Relaxed structures from a DFT study of the reaction Mg(C5H5)2(g) → MgC5H5* + C5H5* (dissociative adsorption; MgC5H5 goes to the Ga atom and C5H5 to the P atom) at two top atoms that surface each other across a trough (bare Ga and bare P) on clean GaP(110)

They can include metastable forms and reference structures, such as a clean host or a free molecule. Learned potentials proposed many of the starting structures, and made any amorphous part.

A slab (Ga30H12P30), relaxed in r2SCAN+rVV10 with the first 24 atoms held:
72
Lattice="11.5332 0 0 0 10.8736 0 0 0 27.5" pbc="T T F"
H 1.922 3.625 6
H 5.767 3.625 6
H 9.611 3.625 6
H 1.922 9.062 6
H 5.767 9.062 6
H 9.611 9.062 6
H 0 0.534 6.114
H 3.844 0.534 6.114
H 7.689 0.534 6.114
H 0 5.97 6.114
H 3.844 5.97 6.114
H 7.689 5.97 6.114
P 0 1.359 7.282
P 3.844 1.359 7.282
P 7.689 1.359 7.282
Ga 1.922 2.718 7.282
Ga 5.767 2.718 7.282
Ga 9.611 2.718 7.282
P 0 6.796 7.282
P 3.844 6.796 7.282
P 7.689 6.796 7.282
Ga 1.922 8.155 7.282
Ga 5.767 8.155 7.282
Ga 9.611 8.155 7.282
P 1.922 4.013 9.216
P 5.767 4.014 9.216
P 9.611 4.014 9.218
Ga -0.001 5.376 9.178
Ga 3.844 5.374 9.178
Ga 7.689 5.376 9.178
P 1.921 9.449 9.216
P 5.768 9.45 9.216
P 9.61 9.45 9.216
Ga 0 10.811 9.176
Ga 3.845 10.81 9.177
Ga 7.69 10.813 9.178
P 3.846 1.276 11.123
P 7.69 1.275 11.126
P 11.532 1.278 11.121
Ga 1.924 2.644 11.112
Ga 5.768 2.646 11.112
Ga 9.61 2.647 11.115
P 3.844 6.713 11.124
P 7.688 6.713 11.125
P 11.531 6.713 11.125
Ga 1.921 8.083 11.115
Ga 5.766 8.082 11.112
Ga 9.61 8.082 11.114
P 1.923 4.022 13.039
P 5.766 4.023 13.039
P 9.611 4.024 13.042
P 1.923 9.46 13.04
P 5.767 9.46 13.04
P 9.613 9.461 13.04
Ga 0.001 5.385 13.112
Ga 3.844 5.386 13.108
Ga 7.688 5.382 13.112
Ga 0.003 10.824 13.107
Ga 3.847 10.821 13.109
Ga 7.691 10.82 13.11
Ga 1.918 2.278 14.561
Ga 5.76 2.274 14.557
Ga 9.61 2.274 14.56
Ga 1.92 7.714 14.561
Ga 5.762 7.711 14.557
Ga 9.611 7.714 14.561
P -0.001 1.137 15.161
P 3.841 1.138 15.162
P 7.687 1.143 15.159
P -0.001 6.577 15.164
P 3.843 6.576 15.162
P 7.688 6.578 15.16

A slab (C10Ga30H22MgP30), relaxed in r2SCAN+rVV10 with the first 24 atoms held:
93
Lattice="11.5332 0 0 0 10.8736 0 0 0 27.5" pbc="T T F"
H 1.922 3.625 6
H 5.767 3.625 6
H 9.611 3.625 6
H 1.922 9.062 6
H 5.767 9.062 6
H 9.611 9.062 6
H 0 0.534 6.114
H 3.844 0.534 6.114
H 7.689 0.534 6.114
H 0 5.97 6.114
H 3.844 5.97 6.114
H 7.689 5.97 6.114
P 0 1.359 7.282
P 3.844 1.359 7.282
P 7.689 1.359 7.282
Ga 1.922 2.718 7.282
Ga 5.767 2.718 7.282
Ga 9.611 2.718 7.282
P 0 6.796 7.282
P 3.844 6.796 7.282
P 7.689 6.796 7.282
Ga 1.922 8.155 7.282
Ga 5.767 8.155 7.282
Ga 9.611 8.155 7.282
P 1.924 4.014 9.216
P 5.766 4.001 9.234
P 9.61 4.016 9.213
Ga 3.852 5.369 9.172
Ga 7.683 5.368 9.175
Ga 11.532 5.37 9.172
P 1.922 9.452 9.214
P 5.768 9.453 9.212
P 9.609 9.452 9.215
Ga 3.845 10.814 9.178
Ga 7.688 10.815 9.176
Ga 11.532 10.811 9.178
P 3.847 1.281 11.124
P 7.691 1.289 11.112
P 11.529 1.287 11.12
Ga 1.922 2.646 11.113
Ga 9.607 2.657 11.114
P 3.847 6.711 11.114
P 7.691 6.704 11.123
P 11.526 6.708 11.116
Ga 1.917 8.069 11.097
Ga 5.774 8.073 11.097
Ga 9.608 8.081 11.11
Ga 5.77 2.655 11.165
P 1.924 4.043 13.033
P 1.91 9.457 13.011
P 5.799 9.47 13.007
P 9.606 9.468 13.029
P 5.765 3.987 13.107
P 9.601 4.023 13.051
Ga 3.877 5.379 13.093
Ga 7.663 5.374 13.109
Ga 11.522 5.386 13.102
Ga 3.855 10.766 13.052
Ga 11.528 10.823 13.093
Ga 7.698 10.865 13.099
Ga 1.862 2.306 14.548
Ga 1.914 7.723 14.53
Ga 5.793 7.74 14.526
Ga 9.581 2.266 14.567
Ga 9.622 7.726 14.55
P 3.838 1.193 14.994
Ga 5.777 2.521 14.971
P 7.678 1.128 15.143
P 3.857 6.63 15.104
P 11.515 1.139 15.159
P 0.005 6.581 15.156
P 7.697 6.598 15.154
H 6.234 4.405 16.52
H 1.517 9.392 16.602
H 3.572 4.483 16.728
C 5.616 3.572 16.856
C 4.222 3.753 17.188
Mg 3.639 0.54 17.436
H 3.892 8.352 17.401
C 2.084 9.658 17.485
H 7.14 2.237 17.832
C 6.116 2.574 17.772
C 3.333 9.133 17.895
C 3.886 2.878 18.199
H 0.757 0.32 18.399
C 1.675 10.625 18.435
C 5.072 2.13 18.563
H 2.925 2.824 18.696
C 3.694 9.772 19.11
H 5.163 1.442 19.393
C 2.668 10.688 19.445
H 4.583 9.569 19.689
H 2.641 0.445 20.322

A slab (C10Ga30H22MgP30), relaxed in r2SCAN+rVV10 with the first 24 atoms held:
93
Lattice="11.5332 0 0 0 10.8736 0 0 0 27.5" pbc="T T F"
H 1.922 3.625 6
H 5.767 3.625 6
H 9.611 3.625 6
H 1.922 9.062 6
H 5.767 9.062 6
H 9.611 9.062 6
H 0 0.534 6.114
H 3.844 0.534 6.114
H 7.689 0.534 6.114
H 0 5.97 6.114
H 3.844 5.97 6.114
H 7.689 5.97 6.114
P 0 1.359 7.282
P 3.844 1.359 7.282
P 7.689 1.359 7.282
Ga 1.922 2.718 7.282
Ga 5.767 2.718 7.282
Ga 9.611 2.718 7.282
P 0 6.796 7.282
P 3.844 6.796 7.282
P 7.689 6.796 7.282
Ga 1.922 8.155 7.282
Ga 5.767 8.155 7.282
Ga 9.611 8.155 7.282
P 1.922 4.016 9.214
P 5.768 4.016 9.212
P 9.609 4.015 9.215
Ga 3.846 5.377 9.177
Ga 7.688 5.378 9.176
Ga 11.532 5.375 9.178
P 5.766 9.438 9.233
P 1.924 9.451 9.216
P 9.611 9.452 9.213
Ga -0.001 10.807 9.172
Ga 3.852 10.805 9.172
Ga 7.683 10.805 9.175
P 3.847 1.274 11.113
P 7.691 1.268 11.123
P 11.527 1.272 11.116
Ga 1.917 2.632 11.097
Ga 5.775 2.636 11.096
Ga 9.609 2.645 11.11
P 3.848 6.719 11.123
P 7.691 6.726 11.112
P 11.53 6.723 11.121
Ga 1.923 8.083 11.114
Ga 9.608 8.094 11.115
Ga 5.771 8.092 11.164
P 1.91 4.021 13.011
P 5.8 4.032 13.007
P 9.606 4.031 13.03
Ga 3.856 5.328 13.05
P 1.925 9.48 13.034
Ga 7.698 5.429 13.1
Ga 11.529 5.387 13.094
P 5.765 9.424 13.105
P 9.602 9.46 13.052
Ga 3.878 10.817 13.093
Ga 7.664 10.81 13.109
Ga 11.523 10.823 13.103
Ga 1.915 2.288 14.531
Ga 5.794 2.303 14.527
Ga 1.864 7.742 14.548
Ga 9.623 2.289 14.55
Ga 9.581 7.703 14.568
P 3.84 6.628 14.992
Ga 5.778 7.96 14.969
P 3.857 1.194 15.105
P 7.679 6.566 15.145
P 0.006 1.145 15.157
P 7.697 1.161 15.154
P 11.516 6.576 15.16
H 6.221 9.857 16.509
H 1.507 3.945 16.62
H 3.558 9.913 16.722
C 5.609 9.02 16.848
C 4.215 9.189 17.181
H 3.89 2.912 17.409
Mg 3.636 5.976 17.43
C 2.082 4.218 17.496
H 7.147 7.702 17.828
C 6.119 8.027 17.767
C 3.334 3.696 17.902
C 3.886 8.31 18.192
C 1.678 5.191 18.443
H 0.759 5.756 18.41
C 5.08 7.574 18.556
H 2.926 8.25 18.691
C 3.702 4.344 19.11
C 2.677 5.26 19.447
H 5.176 6.883 19.384
H 4.595 4.146 19.684
H 2.656 5.898 20.319

A slab (C10Ga30H22MgP30), relaxed in r2SCAN+rVV10 with the first 24 atoms held:
93
Lattice="11.5332 0 0 0 10.8736 0 0 0 27.5" pbc="T T F"
H 1.922 3.625 6
H 5.767 3.625 6
H 9.611 3.625 6
H 1.922 9.062 6
H 5.767 9.062 6
H 9.611 9.062 6
H 0 0.534 6.114
H 3.844 0.534 6.114
H 7.689 0.534 6.114
H 0 5.97 6.114
H 3.844 5.97 6.114
H 7.689 5.97 6.114
P 0 1.359 7.282
P 3.844 1.359 7.282
P 7.689 1.359 7.282
Ga 1.922 2.718 7.282
Ga 5.767 2.718 7.282
Ga 9.611 2.718 7.282
P 0 6.796 7.282
P 3.844 6.796 7.282
P 7.689 6.796 7.282
Ga 1.922 8.155 7.282
Ga 5.767 8.155 7.282
Ga 9.611 8.155 7.282
P 1.923 4.011 9.221
P 5.765 4.017 9.208
P 9.615 4.017 9.209
Ga 0.003 5.377 9.18
Ga 3.843 5.38 9.183
Ga 7.689 5.375 9.175
P 5.767 9.442 9.228
P 9.611 9.449 9.224
P 1.922 9.454 9.212
Ga 0.001 10.808 9.175
Ga 3.848 10.804 9.17
Ga 7.685 10.805 9.168
P 0.006 1.257 11.132
P 3.838 1.259 11.119
P 7.693 1.275 11.106
Ga 1.924 2.642 11.12
Ga 5.754 2.627 11.082
Ga 9.625 2.631 11.088
P 0.007 6.732 11.121
P 3.841 6.736 11.12
P 7.686 6.725 11.115
Ga 1.924 8.1 11.116
Ga 9.611 8.087 11.131
Ga 5.767 8.097 11.155
P 1.934 4.043 13.036
P 5.72 4.047 12.969
P 9.632 4.05 12.976
Ga 7.665 5.33 13.03
Ga 0.014 5.405 13.094
Ga 3.839 5.448 13.116
P 1.929 9.446 13.067
P 5.784 9.436 13.09
P 9.594 9.437 13.087
Ga 3.865 10.798 13.104
Ga 7.674 10.83 13.09
Ga 11.528 10.798 13.125
Ga 1.917 2.288 14.543
Ga 5.733 2.333 14.486
Ga 9.641 2.33 14.491
Ga 1.954 7.702 14.608
Ga 9.642 7.692 14.635
Ga 5.811 7.969 14.939
P 7.681 6.527 15.024
P 3.845 1.159 15.129
P 7.686 1.272 15.054
P 11.522 1.166 15.155
P 0.029 6.548 15.19
P 3.893 6.596 15.171
H 8.057 10.026 16.25
H 5.4 9.813 16.556
H 5.405 3.001 16.75
C 6.124 9.029 16.787
C 7.54 9.316 16.875
Mg 6.741 5.728 17.309
H 8.003 2.957 17.503
C 5.863 3.585 17.536
C 5.858 8.08 17.855
C 8.103 8.552 17.866
C 7.214 3.535 17.961
H 9.149 8.529 18.142
H 4.875 7.744 18.159
C 5.138 4.403 18.442
H 4.08 4.619 18.388
C 7.063 7.796 18.492
C 7.322 4.327 19.132
C 6.038 4.844 19.433
H 7.18 7.189 19.38
H 8.223 4.479 19.709
H 5.789 5.481 20.269
